Relaxed structures: I-42d CuInS2(110) on F-43m GaP(110)

1 cell of CuInS2(110) on 2 of GaP(110), with [1-1-1] along [1-1-2]; the film is strained by −1.1% and −2.1% in the plane and +1.8% along its normal. The learned potential PET-MAD placed the film on the substrate, for up to three pairs of terminations. DFT then relaxed up to 6 Å on each side of the interface, with the rest of the substrate held and the rest of the film rigid, and the same atoms of each slab alone.

The interface (12 Cu, 20 Ga, 12 In, 20 P and 24 S atoms), relaxed in r2SCAN+rVV10:
88
Lattice="3.8427 5.4344 0 -3.8427 5.4344 0 0 0 56" pbc="T T F"
P -0.006 1.202 7.309
P -0.006 6.637 7.309
Ga -1.927 7.773 7.909
Ga 1.916 7.773 7.909
Ga -0.001 0.001 9.358
P -1.923 4.078 9.444
P 1.919 4.078 9.444
Ga -0.001 5.435 9.358
P -0.001 1.336 11.336
P -0.001 6.77 11.336
Ga -1.92 8.138 11.373
Ga 1.922 8.138 11.373
Ga 0 0 13.272
P -1.921 4.076 13.272
P 1.921 4.076 13.272
Ga 0 5.434 13.272
P 0 1.359 15.193
Ga -1.921 2.717 15.193
Ga 1.921 2.717 15.193
P 0 6.793 15.193
Ga 0 0 17.114
P -1.921 4.076 17.114
P 1.921 4.076 17.114
Ga 0 5.434 17.114
P 0 1.359 19.036
Ga -1.921 2.717 19.036
Ga 1.921 2.717 19.036
P 0 6.793 19.036
P -1.921 4.084 20.94
P 1.922 4.071 20.957
Ga 0.007 5.436 20.962
Ga 3.837 5.433 20.954
Ga 1.917 8.13 22.828
P 0.009 1.371 22.872
Ga 1.928 2.749 22.91
P -0.006 6.794 22.89
P -1.915 4.101 24.713
Ga -0.068 10.77 24.698
Ga 0.07 5.373 24.773
P 1.92 3.971 24.894
Cu -1.856 8.025 26.64
S 0.109 1.208 26.683
In 1.843 8.031 26.703
S -0.112 6.533 26.788
S 1.787 3.812 28.596
Cu -0.019 5.223 28.649
In -0.027 10.627 28.735
S -1.824 3.824 28.846
S 0.085 6.521 30.548
In -1.937 7.931 30.687
Cu 1.883 7.919 30.689
S -0.139 1.107 30.8
S -2.055 3.818 32.542
In -0.023 5.218 32.655
Cu -0.023 10.645 32.658
S 2.011 3.82 32.772
S 0.091 1.104 34.518
Cu -1.943 7.93 34.633
In 1.899 7.934 34.635
S -0.134 6.534 34.75
S 1.788 3.818 36.497
Cu -0.023 5.21 36.614
In -0.023 10.652 36.611
S -1.832 3.82 36.728
S 0.091 6.538 38.474
In -1.944 7.934 38.591
Cu 1.9 7.93 38.589
S -0.134 1.099 38.706
S -2.055 3.818 40.453
In -0.023 5.218 40.567
Cu -0.023 10.645 40.57
S 2.011 3.82 40.684
S 0.091 1.104 42.43
Cu -1.943 7.93 42.545
In 1.899 7.934 42.547
S -0.134 6.534 42.662
S 1.8 3.804 44.403
Cu -0.017 5.187 44.512
In -0.039 10.671 44.523
S -1.854 3.822 44.654
S 0.168 6.558 46.345
In -1.873 7.897 46.5
S -0.157 1.181 46.572
Cu 1.888 8.143 46.679
Cu -0.003 10.261 47.874
In -0.175 4.755 47.965
S 1.97 3.778 48.578
S -2.15 3.702 48.709

The strained slab of I-42d CuInS2(110) alone (12 Cu, 12 In and 24 S atoms), relaxed in r2SCAN+rVV10:
48
Lattice="3.8427 5.4344 0 -3.8427 5.4344 0 0 0 35.84" pbc="T T F"
S -0.247 6.428 6.805
S 0.046 1.062 6.936
In 1.74 7.481 7.529
Cu -1.94 7.554 7.631
Cu -0.031 5.413 8.82
S 1.761 3.893 8.95
In 0.039 10.616 9.022
S -1.752 3.842 9.164
S 0.073 6.542 10.859
In -1.963 7.947 11.003
Cu 1.904 7.923 11.006
S -0.131 1.086 11.118
S -2.054 3.822 12.861
In -0.022 5.223 12.975
Cu -0.022 10.649 12.978
S 2.011 3.825 13.092
S 0.091 1.108 14.838
Cu -1.943 7.935 14.953
In 1.899 7.938 14.955
S -0.134 6.539 15.07
S 1.788 3.823 16.817
Cu -0.022 5.215 16.933
In -0.022 10.657 16.931
S -1.832 3.825 17.048
S 0.091 6.543 18.794
In -1.944 7.938 18.911
Cu 1.9 7.935 18.909
S -0.134 1.104 19.026
S -2.054 3.822 20.773
In -0.022 5.223 20.886
Cu -0.022 10.649 20.889
S 2.011 3.825 21.004
S 0.091 1.108 22.749
Cu -1.943 7.935 22.865
In 1.899 7.938 22.867
S -0.134 6.539 22.982
S 1.8 3.809 24.723
Cu -0.017 5.191 24.832
In -0.039 10.675 24.843
S -1.854 3.827 24.974
S 0.168 6.563 26.665
In -1.873 7.902 26.82
S -0.157 1.185 26.892
Cu 1.888 8.148 26.999
Cu -0.002 10.266 28.194
In -0.175 4.76 28.285
S 1.97 3.782 28.897
S -2.15 3.707 29.029
